Relaxed structures: amorphous SiO2/HfO2 with an oxide layer of 50% Ge and 50% Tb

Each slab has the added oxide between SiO2 below and HfO2 above. Learned potentials melted, quenched and relaxed it. DFT then relaxed only its middle, for up to 12 steps.

A slab (Ge4Hf24O110Si24Tb4), relaxed in r2SCAN:
166
Lattice="10.5 0 0 0 10.5 0 0 0 29" pbc="T T F"
O 3.919 6.022 5.146
O 6.755 5.609 5.155
O 9.316 6.219 5.163
O 10.026 8.776 5.162
O 8.464 3.611 5.33
O 1.366 6.71 5.328
O 8.96 0.891 5.545
Si 8.218 5.173 5.729
Si 10.4 7.28 5.73
O 2.693 2.35 5.843
Si 5.292 5.45 5.829
O 5.055 3.831 5.897
O 0.951 0.298 6.01
Si 9.948 10.167 6.012
Si 8.991 2.382 6.249
Si 2.692 6.386 6.18
O 4.995 1.237 6.537
Si 4.161 2.634 6.514
O 0.071 2.704 6.521
Si 1.38 1.749 6.608
O 3.12 7.67 7.074
O 5.299 9.043 7.148
O 5.401 6.365 7.196
O 2.547 5.173 7.273
O 8.339 5.241 7.348
O 10.437 7.407 7.361
O 9.418 9.768 7.51
O 8.08 2.36 7.603
Si 5.199 0.071 7.663
Si 4.609 7.704 7.731
O 3.86 3.095 8.036
O 1.715 1.569 8.171
O 6.625 0.3 8.371
Si 9.597 8.398 8.36
O 3.906 0.121 8.641
Si 3.162 4.442 8.601
O 8.208 7.57 8.63
Si 7.384 1.64 8.83
Si 8.342 5.941 8.789
Si 2.593 0.821 9.332
O 4.615 7.64 9.349
O 6.343 2.772 9.443
O 1.84 4.082 9.399
O 6.915 5.428 9.423
O 4.389 5.01 9.614
O 8.557 1.063 9.732
O 10.306 8.562 9.804
O 9.52 5.656 9.853
Si 6.025 4.258 9.974
O 1.858 10.073 10.041
O 2.318 6.624 10.222
Si 3.87 6.612 10.346
O 2.725 1.95 10.523
O 0.109 2.466 10.553
Si 1.577 3.143 10.711
Si 0.647 9.434 10.896
Si 9.472 1.429 10.988
Tb 0.572 6.085 11.441
O 10.194 0.088 11.53
O 5.978 4.205 11.562
O 4.459 6.554 11.827
O 1.567 4.175 11.915
O 8.356 1.959 12.016
O 1.058 8.502 12.15
Ge 5.414 5.391 12.717
O 6.702 6.339 13.372
Si 8.528 2.114 13.609
O 10.016 2.762 13.718
O 4.59 4.375 13.84
O 0.488 6.258 13.884
O 5.801 8.769 13.994
O 7.307 3.08 14.097
O 1.505 0.89 14.282
Tb 1.349 9.269 14.305
O 8.517 0.741 14.433
Si 6.544 7.444 14.575
Ge 0.823 2.371 14.809
Hf 5.542 2.983 14.841
O 5.044 1.072 14.926
O 1.588 3.963 15.047
Si 0.528 5.219 15.089
O 8.069 7.73 15.087
O 3.281 9.228 15.089
Ge 4.911 9.813 15.132
O 9.57 4.522 15.482
O 5.702 6.685 15.766
Tb 8.914 0.572 16.484
O 0.251 2.022 16.477
O 0.599 6.121 16.518
O 10.364 9.084 16.453
O 5.901 9.435 16.525
O 5.614 3.862 16.606
Hf 9.24 7.362 16.593
O 8.052 2.695 16.893
Si 8.859 4.075 16.853
O 7.964 5.429 17.119
Hf 6.002 5.787 17.464
O 7.734 7.867 17.949
O 2.056 0.484 18.211
O 9.853 4.082 18.221
O 7.471 0.46 18.258
O 4.888 0.558 18.339
O 2.042 4.009 18.287
O 2.139 7.603 18.286
Tb 6.191 2.42 18.369
O 10.073 0.542 18.485
Hf 0.939 2.213 18.488
O 10.146 7.379 18.531
Hf 6.147 9.337 18.472
Hf 1.115 5.815 18.581
O 5.125 7.365 18.575
Hf 0.912 9.31 18.593
O 5.118 4.564 18.945
Hf 3.564 0.55 19.789
O 7.875 2.633 19.838
Hf 3.536 7.699 19.78
Hf 8.686 0.56 19.893
Hf 3.496 3.913 19.853
O 7.933 5.57 19.905
Hf 8.649 7.499 19.854
O 2.385 2.206 20.001
Ge 9.038 4.076 20.017
O 2.747 5.824 20.037
O 2.366 9.336 20.083
O 7.605 9.256 20.123
O 10.287 2.502 20.249
O 4.905 2.285 20.303
O 10.444 5.494 20.288
O 4.914 9.307 20.256
O 10.176 9.272 20.262
O 3.885 0.53 21.928
O 9.135 0.535 21.926
O 3.889 4.031 21.929
O 9.138 4.036 21.928
O 3.891 7.536 21.931
O 9.142 7.528 21.929
O 1.16 0.53 22.122
O 6.41 0.531 22.125
O 1.164 4.031 22.124
O 6.413 4.032 22.123
O 1.169 7.53 22.123
O 6.416 7.529 22.125
Hf 0.046 2.281 22.41
Hf 5.295 2.282 22.412
Hf 0.048 5.781 22.413
Hf 5.299 5.78 22.413
Hf 0.049 9.279 22.409
Hf 5.297 9.279 22.413
Hf 2.631 0.529 23.511
Hf 7.88 0.531 23.51
Hf 2.631 4.028 23.513
Hf 7.883 4.031 23.512
Hf 2.635 7.529 23.514
Hf 7.885 7.53 23.513
O 1.482 2.278 23.939
O 3.922 2.28 23.881
O 6.732 2.282 23.94
O 9.173 2.283 23.878
O 1.485 5.781 23.942
O 3.926 5.778 23.882
O 6.736 5.78 23.942
O 9.177 5.78 23.884
O 1.484 9.278 23.938
O 3.926 9.281 23.886
O 6.735 9.279 23.939
O 9.175 9.283 23.877

A slab (Ge4Hf24O110Si24Tb4), relaxed in r2SCAN:
166
Lattice="10.5 0 0 0 10.5 0 0 0 29" pbc="T T F"
O 10.09 9.16 5.105
O 9.346 1.275 5.189
O 10.116 6.56 5.174
O 9.196 4.045 5.32
O 2.081 8.043 5.414
Si 0.441 7.893 5.686
O 7.469 5.895 5.855
Si 9.2 10.285 5.88
Si 9.087 5.543 5.965
O 4.703 9.292 6.004
O 7.614 9.796 5.977
Si 9.341 2.633 6.109
O 5.853 1.203 6.171
O 4.55 5.86 6.161
Si 3.198 8.731 6.486
Si 6.062 10.117 6.516
O 5.995 3.833 6.632
Si 6.083 5.442 6.628
O 0.166 2.857 7.011
Si 6.465 2.39 7.114
O 8.076 2.392 7.089
O 2.293 9.936 7.08
O 0.282 7.858 7.327
O 10.027 10.475 7.286
O 1.754 5.787 7.429
Si 3.392 6.002 7.362
O 9.614 5.577 7.542
O 3.493 7.612 7.639
Si 1.002 10.329 7.98
O 6.267 6.156 8.071
Si 0.398 6.431 8.138
O 6.15 9.936 8.132
O 3.85 4.76 8.332
O 1.461 1.271 8.561
O 6.029 2.026 8.632
Si 0.568 2.601 8.553
O 1.467 3.798 9.118
Si 6.341 0.537 9.307
O 1.099 9.497 9.405
O 9.765 2.438 9.471
Si 2.958 4.181 9.598
Si 6.604 6.65 9.564
O 0.26 6.604 9.712
O 8.148 7.174 9.721
O 7.882 0.572 9.818
O 5.601 7.774 10.104
O 3.697 2.866 10.196
O 6.492 5.29 10.444
Si 8.709 1.787 10.489
O 5.412 10.423 10.472
Si 9.397 6.624 10.611
O 7.601 2.908 10.844
O 3.33 8.877 10.78
Si 1.954 9.725 10.778
O 2.656 5.2 10.862
Si 4.941 8.944 11.032
O 2.325 0.779 11.104
O 9.068 5.094 11.055
Si 7.596 4.449 11.258
Si 3.28 1.99 11.497
O 9.499 1.32 11.799
O 9.609 7.488 11.94
O 1.02 9.276 12.002
O 4.572 1.56 12.358
Si 2.861 4.72 12.408
O 2.435 3.086 12.453
O 4.474 4.713 12.512
O 5.331 8.719 12.58
O 7.18 4.549 12.811
Si 10.421 8.522 12.892
Ge 9.496 0.84 13.477
Si 5.736 4.565 13.487
O 9.317 9.578 13.468
O 2.086 5.272 13.721
Ge 4.768 1.636 14.098
O 0.637 7.763 14.11
O 0.394 1.371 14.286
O 8.162 1.488 14.434
O 5.553 3.212 14.366
O 5.634 5.95 14.368
Tb 5.796 8.509 14.632
Tb 1.747 2.893 14.735
O 5.762 0.343 14.764
O 3.334 1.467 14.978
Hf 0.763 6.25 15.339
O 9.223 6.363 15.342
O 0.501 4.359 15.874
Hf 7.329 0.882 16.043
O 7.332 9.403 16.087
O 6.947 4.484 16.206
Hf 5.071 5.537 16.233
O 4.215 7.515 16.163
O 3.646 4.079 16.259
Ge 8.082 5.855 16.494
O 6.666 6.95 16.777
O 1.243 7.124 17.13
O 1.789 2.09 17.25
O 5.99 1.717 17.41
O 8.544 2.098 17.517
Ge 3.127 3.165 17.676
Hf 3.564 8.61 17.744
Tb 10.481 3.423 17.847
O 8.682 4.873 17.941
O 8.959 7.394 17.89
O 5.321 9.546 17.92
O 1.862 9.63 17.855
Hf 7.303 8.687 18.04
O 8.986 9.944 17.966
O 5.339 4.689 18.127
Hf 7.007 3.358 18.22
O 2.001 4.401 18.297
Hf 0.117 8.622 18.263
O 3.856 2.14 18.941
O 3.644 7.125 19.015
Hf 5.392 0.671 19.332
Tb 1.871 0.83 19.347
Hf 8.863 0.85 19.481
O 10.459 1.975 19.493
Hf 1.883 5.891 19.545
O 6.962 7.214 19.485
Hf 5.343 5.963 19.639
Hf 8.897 6.119 19.579
O 7.064 1.988 19.736
O 0.252 7.253 19.711
O 7.108 9.93 19.802
O 0.021 4.779 19.904
O 0.054 9.898 19.945
O 3.728 10.043 19.901
O 7.149 4.697 19.983
O 3.619 4.901 20.144
O 1.86 0.631 21.631
O 5.372 0.626 21.636
O 8.872 0.631 21.633
O 1.855 5.879 21.628
O 5.371 5.876 21.63
O 8.859 5.881 21.631
O 5.363 3.35 21.82
O 1.86 3.355 21.822
O 8.861 3.354 21.824
O 1.866 8.606 21.818
O 5.368 8.603 21.823
O 8.867 8.604 21.828
Hf 0.11 4.474 22.112
Hf 3.612 4.469 22.109
Hf 7.112 4.473 22.114
Hf 0.116 9.726 22.115
Hf 3.617 9.722 22.115
Hf 7.119 9.721 22.117
Hf 1.861 1.889 23.213
Hf 5.364 1.888 23.215
Hf 8.864 1.888 23.215
Hf 1.863 7.139 23.208
Hf 5.366 7.136 23.212
Hf 8.865 7.136 23.216
O 0.117 0.597 23.589
O 3.614 0.597 23.582
O 7.12 0.598 23.586
O 0.111 3.04 23.642
O 3.613 3.038 23.64
O 7.11 3.039 23.643
O 0.11 5.847 23.584
O 3.613 5.846 23.574
O 7.114 5.846 23.588
O 0.119 8.289 23.642
O 3.614 8.286 23.64
O 7.114 8.288 23.645

A slab (Ge4Hf24O110Si24Tb4), relaxed in r2SCAN:
166
Lattice="10.5 0 0 0 10.5 0 0 0 29" pbc="T T F"
O 8.869 8.301 5.238
O 10.175 5.834 5.359
O 0.759 0.532 5.496
O 0.396 3.266 5.541
O 6.502 7.397 5.485
O 6.655 10.052 5.488
O 6.299 2.237 5.625
O 8.28 4 5.64
O 0.887 8.255 5.8
Si 10.03 7.358 5.926
Si 7.415 8.677 5.883
Si 9.808 4.388 6.034
O 5.803 4.938 6.037
Si 6.811 3.659 6.231
Si 0.844 1.93 6.346
Si 6.358 0.833 6.469
Si 0.954 9.727 6.481
Si 6.037 6.415 6.681
O 2.39 1.992 6.909
O 2.43 9.941 7.149
O 4.859 0.7 7.186
O 4.779 7.23 7.323
O 7.738 0.859 7.368
O 10.222 1.77 7.546
O 9.678 7.114 7.489
O 7.6 8.695 7.525
O 10.159 9.803 7.503
Si 3.263 0.778 7.62
O 9.866 4.404 7.649
O 6.827 3.411 7.828
O 7.197 6.24 7.839
Si 9.21 0.554 8.015
Si 8.287 7.394 8.258
O 2.878 5.903 8.39
O 4.265 3.652 8.647
Si 3.914 7.117 8.666
Si 5.807 3.309 9.102
O 1.632 3.833 9.117
Si 0.035 4.166 9.141
O 3.207 8.465 9.148
O 3.033 0.651 9.223
Si 3.048 4.532 9.254
O 8.968 0.586 9.586
O 5.742 1.848 9.81
O 5.059 6.827 9.788
O 8.506 7.445 9.842
O 10.021 2.933 10.028
O 10.375 5.575 9.976
Si 3.211 9.77 10.098
O 6.185 4.437 10.229
Si 9.349 1.651 10.777
O 3.632 4.959 10.761
Si 5.175 5.576 10.774
Si 9.555 6.675 10.827
O 4.655 10.05 10.79
Si 5.101 1.082 11.106
O 2.053 9.516 11.189
O 8.063 2.44 11.401
O 10.401 7.905 11.515
O 3.859 1.914 11.719
O 9.914 0.698 11.917
O 8.766 5.944 12.029
O 5.586 6.111 12.232
Si 1.332 8.433 12.161
O 6.182 1.001 12.303
O 2.249 7.169 12.485
Si 7.252 2.125 12.752
O 6.88 8.533 12.903
O 2.649 3.763 13.033
Si 3.291 2.294 13.203
Tb 8.826 9.721 13.165
O 6.816 3.57 13.347
Si 6.007 7.288 13.344
Hf 3.035 5.602 13.539
O 0.759 9.27 13.479
O 2.133 1.215 13.584
Hf 8.274 4.944 13.599
O 9.657 3.545 13.709
O 8.092 1.284 13.89
O 4.591 7.283 14.188
O 4.429 2.207 14.345
O 7.007 6.429 14.405
Ge 1.354 0.072 14.586
Ge 9.292 2.354 14.937
O 4.295 4.815 14.914
O 1.596 5.652 14.853
O 10.28 0.855 15.107
O 8.995 8.892 15.245
O 9.374 5.821 15.309
O 7.82 2.917 15.821
Hf 5.276 3.077 15.902
Ge 0.399 5.074 15.926
Hf 5.09 6.281 16.024
O 1.957 9.824 15.992
Hf 8.121 7.379 16.127
O 10.274 3.473 16.29
O 6.215 7.911 16.418
O 6.355 4.826 16.48
O 5.135 1.464 17.09
Tb 9.748 10.087 17.073
O 3.97 3.788 17.382
Hf 8.134 4.058 17.48
O 1.165 5.585 17.541
O 8.01 0.768 17.585
O 3.857 6.391 17.624
O 8.282 6.019 17.72
Tb 6.186 9.937 17.655
O 0.918 0.937 17.751
O 8.292 8.531 17.845
O 4.129 9.18 17.904
O 0.598 8.611 18.084
Hf 2.286 9.86 18.149
Ge 2.799 4.886 18.178
O 6.792 3.244 18.658
O 9.454 3.146 18.842
Tb 4.442 2.238 19.085
O 2.223 3.442 19.079
Hf 7.928 1.691 19.332
Hf 0.712 2.111 19.28
Hf 0.942 7.108 19.3
Hf 7.699 7.182 19.342
Hf 4.393 7.6 19.322
O 6.165 8.556 19.403
O 2.633 0.788 19.65
O 6.136 0.783 19.721
O 2.665 5.907 19.714
O 6.056 6.075 19.739
O 2.524 8.429 19.657
O 9.691 0.706 19.828
O 9.647 6.402 19.838
O 0.875 1.969 21.416
O 4.378 1.964 21.416
O 7.883 1.968 21.42
O 0.879 7.22 21.428
O 4.381 7.215 21.425
O 7.886 7.217 21.424
O 0.882 4.692 21.624
O 4.378 4.688 21.614
O 7.883 4.691 21.619
O 0.883 9.939 21.616
O 4.384 9.937 21.61
O 7.887 9.94 21.614
Hf 2.633 0.554 21.896
Hf 6.135 0.555 21.899
Hf 9.634 0.559 21.902
Hf 2.631 5.806 21.912
Hf 6.131 5.806 21.905
Hf 9.633 5.809 21.913
Hf 0.88 3.217 23.006
Hf 4.379 3.217 23.002
Hf 7.881 3.22 23.006
Hf 0.883 8.473 23.011
Hf 4.384 8.471 23.006
Hf 7.885 8.471 23.007
O 2.629 1.924 23.367
O 6.13 1.924 23.372
O 9.631 1.926 23.377
O 2.632 4.365 23.439
O 6.127 4.366 23.429
O 9.63 4.368 23.439
O 2.633 7.178 23.383
O 6.136 7.175 23.377
O 9.632 7.179 23.386
O 2.636 9.62 23.43
O 6.134 9.618 23.428
O 9.634 9.622 23.434

A slab (Ge4Hf24O110Si24Tb4), relaxed in r2SCAN:
166
Lattice="10.5 0 0 0 10.5 0 0 0 29" pbc="T T F"
O 4.819 0.511 5.234
O 2.461 5.691 5.397
O 5.513 8.206 5.385
O 7.657 6.452 5.539
O 1.726 8.403 5.5
O 7.354 10.024 5.501
O 10.147 10.12 5.473
O 2.208 0.648 5.561
O 3.628 3.132 5.588
O 5.112 5.533 5.574
O 10.402 6.494 5.767
Si 5.764 9.775 5.829
Si 3.611 1.467 5.91
Si 3.704 4.766 6
Si 6.106 6.777 5.977
Si 1.471 6.856 6.035
Si 1.202 9.896 5.98
Si 8.765 9.824 6.318
Si 8.962 6.721 6.509
O 8.879 8.307 6.914
O 5.441 9.821 7.436
O 8.666 0.412 7.508
O 3.866 1.414 7.51
O 3.632 4.993 7.621
O 1.766 6.825 7.644
O 6.324 6.992 7.583
O 1.096 9.805 7.584
O 8.414 3.063 7.655
O 8.94 5.704 7.789
Si 5.03 0.634 8.327
Si 7.987 1.631 8.305
O 6.371 1.542 8.377
Si 3.048 6.274 8.465
Si 8.961 4.293 8.585
O 4.09 7.516 8.664
O 0.04 3.918 8.946
O 0.854 1.397 9.028
Si 5.662 7.327 9.003
Si 0.879 10.263 9.123
O 8.85 1.823 9.705
Si 10.385 2.446 9.725
O 4.569 0.255 9.799
O 6.294 8.578 9.835
O 10.159 9.533 9.823
O 8.105 4.529 9.914
O 2.592 5.705 9.914
O 5.926 6.017 9.996
O 2.104 10.008 10.19
Si 7.344 5.674 10.718
O 8.109 7.128 10.868
Si 3.536 10.168 10.896
O 0.248 2.728 11.259
Si 7.026 8.339 11.278
O 3.868 8.679 11.407
Si 2.214 5.985 11.457
O 1.066 7.026 11.706
Tb 10.263 8.823 11.839
O 7.947 9.484 11.912
O 3.623 0.635 12.187
O 7.402 5.114 12.248
O 3.65 6.291 12.247
O 1.943 4.493 12.266
O 5.996 7.742 12.388
Si 0.645 3.502 12.582
Si 4.376 7.755 12.643
O 6.164 0.254 12.855
O 9.362 0.579 12.899
O 5.013 2.728 12.908
Si 4.851 1.165 13.161
O 9.999 4.45 13.21
Ge 8.759 5.646 13.204
Si 7.766 0.077 13.325
O 9.278 7.306 13.371
Tb 3.991 4.385 13.627
O 1 9.793 13.566
O 0.97 2.355 13.691
Ge 0.211 0.79 14.046
O 3.825 8.192 14.069
O 5.449 5.806 14.24
O 7.553 1.495 14.388
O 8.076 9.428 14.503
O 4.337 0.888 14.716
O 8.155 5.722 14.863
O 2.98 3.454 15.304
Si 6.56 5.787 15.347
Tb 2.213 8.955 15.254
Hf 8.797 7.842 15.357
O 1.805 0.634 15.681
O 9.891 0.803 15.674
Ge 3.151 1.791 15.686
O 0.271 7.783 15.722
Ge 8.179 1.38 15.972
O 6.711 7.276 16.085
O 6.405 4.521 16.296
O 7.318 0.268 17.021
O 8.73 2.696 17.024
O 3.8 1.717 17.329
O 4.178 9.366 17.275
O 4.184 5.888 17.432
O 9.277 6.124 17.396
O 9.415 9.184 17.374
Tb 0.124 4.155 17.518
Hf 0.396 0.444 17.591
O 1.448 5.964 17.572
Hf 5.264 7.635 17.611
O 1.545 9.236 17.564
O 1.228 2.272 17.651
Hf 0.179 7.572 17.893
Hf 5.468 0.495 18.01
O 6.18 2.426 17.965
Hf 5.552 4.391 18.072
O 6.467 6.262 18.609
O 6.396 8.96 18.608
O 9.377 0.798 18.931
Hf 7.969 2.399 19.026
Hf 2.794 5.813 19.04
Hf 8.226 9.567 19.029
Hf 2.703 2.301 19.089
Hf 2.921 9.334 19.136
O 3.921 3.976 19.155
O 9.283 4.041 19.193
Hf 8.297 5.809 19.187
O 3.985 7.601 19.289
O 9.101 7.69 19.435
O 1.501 0.5 19.482
O 4.073 0.513 19.491
O 1.494 4.103 19.528
O 6.865 0.671 19.64
O 6.848 4.109 19.647
O 1.441 7.612 19.581
O 2.646 2.353 21.223
O 7.899 2.353 21.241
O 2.642 5.852 21.223
O 7.894 5.857 21.241
O 2.648 9.366 21.224
O 7.903 9.363 21.242
O 0.117 2.353 21.428
O 5.373 2.356 21.433
O 0.114 5.852 21.424
O 5.368 5.857 21.427
O 0.119 9.355 21.429
O 5.374 9.358 21.433
Hf 1.234 0.605 21.71
Hf 6.488 0.607 21.727
Hf 1.23 4.103 21.707
Hf 6.484 4.106 21.723
Hf 1.229 7.604 21.706
Hf 6.483 7.606 21.724
Hf 3.893 2.355 22.814
Hf 9.151 2.351 22.824
Hf 3.892 5.855 22.812
Hf 9.148 5.851 22.823
Hf 3.896 9.358 22.812
Hf 9.153 9.353 22.824
O 2.603 0.61 23.185
O 5.043 0.605 23.246
O 7.857 0.606 23.203
O 10.3 0.602 23.244
O 2.599 4.106 23.18
O 5.039 4.108 23.241
O 7.853 4.104 23.197
O 10.296 4.102 23.242
O 2.6 7.607 23.175
O 5.038 7.606 23.243
O 7.853 7.606 23.198
O 10.296 7.6 23.239

A slab (Ge4Hf24O110Si24Tb4), relaxed in r2SCAN:
166
Lattice="10.5 0 0 0 10.5 0 0 0 29" pbc="T T F"
O 3.032 5.545 5.142
O 3.666 2.724 5.219
O 1.016 7.548 5.177
O 8.821 7.913 5.443
O 10.329 9.98 5.367
O 4.324 0.111 5.604
O 6.169 8.656 5.567
O 1.853 0.997 5.75
O 6.963 6.157 5.807
Si 2.386 6.914 5.824
O 3.54 8.05 5.805
Si 10.304 8.427 5.846
O 9.912 2.078 5.864
Si 3.625 4.202 5.909
Si 3.38 1.358 6.071
Si 7.364 7.682 6.111
Si 4.714 9.126 6.148
Si 0.332 0.782 6.186
O 7.902 3.769 6.295
O 5.187 4.408 6.276
O 10.488 4.592 6.587
Si 9.413 3.357 6.731
Si 6.7 4.818 6.653
O 2.556 3.998 7.132
O 1.871 6.428 7.308
Si 1.29 4.928 7.544
O 10.494 8.426 7.476
O 3.558 1.579 7.677
O 7.48 7.823 7.71
O 4.841 9.188 7.75
O 0.295 0.471 7.789
O 9.469 2.91 8.292
O 6.757 5.049 8.264
Si 10.331 9.633 8.565
O 4.723 3.605 8.892
O 0.924 4.533 9.049
Si 4.092 2.138 9.083
Si 7.627 8.414 9.21
O 8.911 9.421 9.278
Si 4.997 9.785 9.257
O 5.022 0.879 9.513
Si 10.07 3.741 9.523
Si 6.2 4.157 9.538
O 0.924 9.238 9.705
O 6.455 9.348 9.708
O 7.15 3.096 10.136
O 9.321 5.003 10.226
O 2.947 2.198 10.273
O 3.919 9.069 10.254
O 7.673 7.303 10.401
O 10.493 2.67 10.656
O 5.857 5.37 10.67
Ge 0.582 8.533 11.225
Si 6.818 6.373 11.452
Si 9.522 5.583 11.706
Si 2.967 1.844 11.842
O 10.471 6.937 11.821
O 2.15 8.19 11.911
Ge 3.644 9.389 11.959
O 2.574 0.298 12.201
Si 0.251 2.942 12.205
O 10.325 9.731 12.201
O 8.068 5.795 12.353
O 5.209 10.147 12.407
O 4.414 2.177 12.509
O 7.061 1.417 12.646
O 1.793 2.699 12.618
O 10.369 4.478 12.601
O 5.898 7.099 12.612
Si 5.515 1.085 13.037
O 9.802 1.83 12.985
O 3.806 8.385 13.54
Si 8.257 1.882 13.573
Tb 1.873 7.202 13.843
Si 4.973 7.293 13.907
Hf 10.338 10.193 14.064
O 8.041 3.299 14.235
O 3.924 6.01 14.25
O 9.092 8.658 14.385
O 8.523 0.704 14.748
O 5.428 1.136 14.674
O 1.306 9.102 14.874
O 7.776 5.963 15.182
O 10.436 6.442 15.255
O 5.641 7.703 15.3
Ge 8.822 7.289 15.357
O 0.482 1.235 15.508
O 5.614 4.02 15.889
Hf 7.585 4.164 15.919
O 1.679 4.487 15.893
Hf 3.835 4.901 15.979
O 3.462 2.843 16.255
O 2.18 6.909 16.331
Si 0.947 5.856 16.397
Hf 5.224 1.817 16.485
Hf 8.979 1.233 16.639
O 9.616 3.222 16.608
O 7.205 2.173 16.696
Hf 1.525 2.451 16.653
O 8.367 7.943 16.937
Tb 1.976 9.209 17.017
Tb 6.002 8.674 17.134
O 4.62 10.428 17.093
O 10.318 10.395 17.562
O 4.17 5.613 17.725
O 2.31 0.934 17.811
O 0.145 5.535 17.77
O 7.667 10.333 17.845
O 8.002 4.732 17.949
Ge 9.582 3.81 18.383
O 0.78 3.044 18.491
O 0.665 8.152 18.499
Hf 9.222 8.93 18.504
O 3.865 8.49 18.585
O 5.455 1.728 18.739
O 6.252 7.312 18.827
O 8.871 2.183 18.916
Hf 4.073 0.067 19.138
Hf 4.253 6.54 19.419
Tb 0.586 1.027 19.462
Hf 7.211 1.02 19.465
Hf 7.49 5.976 19.509
Hf 0.478 6.462 19.585
O 9.045 7.349 19.732
O 2.341 5.807 19.853
O 9.516 4.82 19.955
O 5.862 10.063 20.02
O 9.17 10.258 20.039
O 5.743 5.135 20.067
O 2.313 10.272 20.073
O 0.536 0.972 21.667
O 4.043 0.974 21.662
O 7.546 0.968 21.671
O 0.532 6.219 21.667
O 4.041 6.219 21.663
O 7.537 6.218 21.667
O 4.044 8.949 21.847
O 0.536 3.695 21.856
O 4.039 3.697 21.856
O 7.537 3.69 21.856
O 0.54 8.947 21.859
O 7.546 8.944 21.858
Hf 2.287 4.815 22.149
Hf 9.285 4.814 22.149
Hf 2.293 10.066 22.145
Hf 5.797 10.067 22.145
Hf 5.79 4.815 22.15
Hf 9.293 10.067 22.156
Hf 0.538 2.23 23.248
Hf 4.04 2.232 23.245
Hf 0.537 7.481 23.248
Hf 4.04 7.484 23.24
Hf 7.539 7.479 23.249
Hf 7.539 2.23 23.252
O 2.295 0.942 23.613
O 5.791 0.943 23.615
O 9.293 0.941 23.628
O 2.288 6.194 23.613
O 5.79 6.193 23.619
O 9.287 6.19 23.619
O 2.288 3.383 23.676
O 5.788 3.384 23.68
O 9.287 3.382 23.677
O 2.293 8.633 23.67
O 5.788 8.634 23.671
O 9.29 8.632 23.684
